Relaxed structures from a DFT study of HF adsorbed on Ge(110), with one H on each top Ge atom

They can include metastable forms and reference structures, such as a clean host or a free molecule. Learned potentials proposed many of the starting structures, and made any amorphous part.

A slab (FGe60H25), relaxed in r2SCAN+rVV10 with the first 24 atoms held:
86
Lattice="11.9997 0 0 0 11.3135 0 0 0 27" pbc="T T F"
H 2 0.518 5
H 6 0.518 5
H 10 0.518 5
H 0 3.724 5
H 4 3.724 5
H 8 3.724 5
H 2 6.175 5
H 6 6.175 5
H 10 6.175 5
H 0 9.381 5
H 4 9.381 5
H 8 9.381 5
Ge 2 1.414 6.253
Ge 6 1.414 6.253
Ge 10 1.414 6.253
Ge 0 2.828 6.253
Ge 4 2.828 6.253
Ge 8 2.828 6.253
Ge 2 7.071 6.253
Ge 6 7.071 6.253
Ge 10 7.071 6.253
Ge 0 8.485 6.253
Ge 4 8.485 6.253
Ge 8 8.485 6.253
Ge 1.999 -0.001 8.233
Ge 6 0 8.233
Ge 10.001 0 8.233
Ge 0 4.243 8.233
Ge 4 4.243 8.233
Ge 8 4.243 8.232
Ge 2 5.656 8.234
Ge 6 5.655 8.232
Ge 10 5.656 8.232
Ge 0 9.9 8.232
Ge 4 9.901 8.23
Ge 8 9.9 8.233
Ge 1.999 1.414 10.225
Ge 6 1.416 10.224
Ge 10.001 1.414 10.226
Ge 0.001 2.831 10.227
Ge 3.998 2.831 10.227
Ge 8.001 2.829 10.223
Ge 1.998 7.069 10.228
Ge 6.001 7.069 10.225
Ge 10 7.068 10.226
Ge -0.001 8.485 10.224
Ge 4 8.483 10.219
Ge 8.001 8.485 10.225
Ge 1.993 0.001 12.218
Ge 6.004 0.003 12.218
Ge 10.001 0 12.219
Ge 0.002 4.242 12.224
Ge 3.996 4.243 12.223
Ge 8.003 4.239 12.218
Ge 6.001 5.65 12.215
Ge 1.999 5.664 12.229
Ge 10.001 5.655 12.22
Ge 4 9.911 12.201
Ge 8.001 9.899 12.218
Ge 11.997 9.895 12.218
Ge 2 1.424 14.195
Ge 6 1.43 14.192
Ge 10.001 1.426 14.194
Ge 0.001 2.81 14.196
Ge 3.998 2.811 14.194
Ge 8.002 2.811 14.192
Ge 1.985 7.094 14.208
Ge 6.013 7.078 14.187
Ge 10.002 7.084 14.192
Ge 4.007 8.452 14.15
Ge 8.005 8.471 14.191
Ge 11.989 8.483 14.203
H 2.002 0.521 15.444
H 5.999 0.53 15.443
H 9.999 0.528 15.445
H 0.002 3.707 15.448
H 3.999 3.706 15.447
H 8 3.71 15.443
H 5.991 6.192 15.446
H 9.997 6.188 15.444
H 4.06 9.386 15.398
H 7.997 9.365 15.445
H 11.973 9.387 15.444
H 2.012 6.201 15.46
H 2.844 9.264 16.553
F 2.145 9.131 17.153

A slab (FGe60H25), relaxed in r2SCAN+rVV10 with the first 24 atoms held:
86
Lattice="11.9997 0 0 0 11.3135 0 0 0 27" pbc="T T F"
H 2 0.518 5
H 6 0.518 5
H 10 0.518 5
H 0 3.724 5
H 4 3.724 5
H 8 3.724 5
H 2 6.175 5
H 6 6.175 5
H 10 6.175 5
H 0 9.381 5
H 4 9.381 5
H 8 9.381 5
Ge 2 1.414 6.253
Ge 6 1.414 6.253
Ge 10 1.414 6.253
Ge 0 2.828 6.253
Ge 4 2.828 6.253
Ge 8 2.828 6.253
Ge 2 7.071 6.253
Ge 6 7.071 6.253
Ge 10 7.071 6.253
Ge 0 8.485 6.253
Ge 4 8.485 6.253
Ge 8 8.485 6.253
Ge 2 -0.001 8.232
Ge 0 4.243 8.234
Ge 4 4.243 8.232
Ge 8 4.244 8.232
Ge 2 5.656 8.233
Ge 6 5.656 8.232
Ge 10 5.656 8.233
Ge 0.001 9.899 8.233
Ge 4 9.899 8.233
Ge 8 9.899 8.233
Ge 6 11.312 8.233
Ge 10 11.311 8.231
Ge 2.001 1.413 10.224
Ge 5.999 1.414 10.225
Ge 10 1.416 10.219
Ge 0.002 2.83 10.227
Ge 4 2.831 10.226
Ge 7.999 2.83 10.225
Ge 2 7.067 10.227
Ge 5.999 7.07 10.223
Ge 10.002 7.068 10.227
Ge 0.001 8.485 10.225
Ge 3.999 8.485 10.225
Ge 8 8.483 10.224
Ge 2.003 0.004 12.218
Ge 5.999 0 12.218
Ge 0.002 4.235 12.228
Ge 3.999 4.243 12.22
Ge 7.999 4.25 12.215
Ge 1.998 5.657 12.224
Ge 5.997 5.66 12.218
Ge 10.004 5.656 12.223
Ge 0.007 9.898 12.219
Ge 3.999 9.899 12.219
Ge 7.996 9.896 12.218
Ge 10.001 11.302 12.201
Ge 9.992 1.448 14.15
Ge 2.01 1.416 14.202
Ge 5.995 1.428 14.191
Ge 0.015 2.805 14.208
Ge 3.998 2.814 14.192
Ge 7.986 2.821 14.187
Ge 2 7.089 14.195
Ge 5.998 7.088 14.192
Ge 10.002 7.088 14.194
Ge 0.001 8.474 14.195
Ge 3.999 8.473 14.194
Ge 8 8.469 14.192
H 2.026 0.511 15.443
H 6.004 0.534 15.445
H 9.94 0.514 15.398
H 4.003 3.711 15.444
H 8.008 3.708 15.446
H 1.999 6.192 15.448
H 6 6.189 15.443
H 10.002 6.192 15.447
H 0 9.377 15.444
H 4.001 9.37 15.445
H 8.001 9.369 15.443
H 11.989 3.699 15.46
H 11.147 0.668 16.554
F 11.847 0.81 17.153

A slab (FGe60H25), relaxed in r2SCAN+rVV10 with the first 24 atoms held:
86
Lattice="11.9997 0 0 0 11.3135 0 0 0 27" pbc="T T F"
H 2 0.518 5
H 6 0.518 5
H 10 0.518 5
H 0 3.724 5
H 4 3.724 5
H 8 3.724 5
H 2 6.175 5
H 6 6.175 5
H 10 6.175 5
H 0 9.381 5
H 4 9.381 5
H 8 9.381 5
Ge 2 1.414 6.253
Ge 6 1.414 6.253
Ge 10 1.414 6.253
Ge 0 2.828 6.253
Ge 4 2.828 6.253
Ge 8 2.828 6.253
Ge 2 7.071 6.253
Ge 6 7.071 6.253
Ge 10 7.071 6.253
Ge 0 8.485 6.253
Ge 4 8.485 6.253
Ge 8 8.485 6.253
Ge 2 0 8.233
Ge 6.001 -0.001 8.233
Ge 9.999 -0.001 8.233
Ge 0 4.243 8.233
Ge 4 4.243 8.232
Ge 8 4.243 8.233
Ge 2 5.655 8.232
Ge 6 5.656 8.232
Ge 10 5.656 8.234
Ge 0 9.901 8.231
Ge 4 9.9 8.233
Ge 8 9.9 8.232
Ge 2 1.416 10.224
Ge 6.001 1.413 10.226
Ge 9.999 1.414 10.225
Ge 4.002 2.829 10.224
Ge 8.001 2.831 10.227
Ge 11.998 2.831 10.227
Ge 2.001 7.069 10.225
Ge 6.001 7.068 10.226
Ge 9.998 7.069 10.227
Ge 0 8.483 10.219
Ge 4.001 8.485 10.225
Ge 7.999 8.485 10.224
Ge 2.004 0.003 12.218
Ge 6.001 0 12.219
Ge 9.993 0.001 12.219
Ge 4.003 4.239 12.218
Ge 8.002 4.242 12.224
Ge 11.996 4.243 12.223
Ge 2.002 5.649 12.215
Ge 6.001 5.656 12.22
Ge 9.999 5.663 12.228
Ge 0 9.911 12.201
Ge 4.002 9.899 12.218
Ge 7.997 9.894 12.218
Ge 0.008 8.451 14.15
Ge 2 1.43 14.192
Ge 6.001 1.426 14.193
Ge 10 1.424 14.195
Ge 4.002 2.811 14.192
Ge 8.001 2.81 14.195
Ge 11.998 2.811 14.194
Ge 2.014 7.077 14.187
Ge 6.003 7.084 14.192
Ge 9.986 7.092 14.207
Ge 4.005 8.471 14.191
Ge 7.991 8.482 14.203
H 2 0.53 15.443
H 5.999 0.528 15.444
H 10.001 0.522 15.444
H 4 3.71 15.443
H 8.002 3.707 15.447
H 11.999 3.706 15.447
H 1.992 6.191 15.446
H 5.998 6.188 15.444
H 0.059 9.385 15.398
H 3.997 9.365 15.445
H 7.976 9.387 15.443
H 10.012 6.199 15.459
H 10.856 9.21 16.56
F 10.159 9.054 17.157
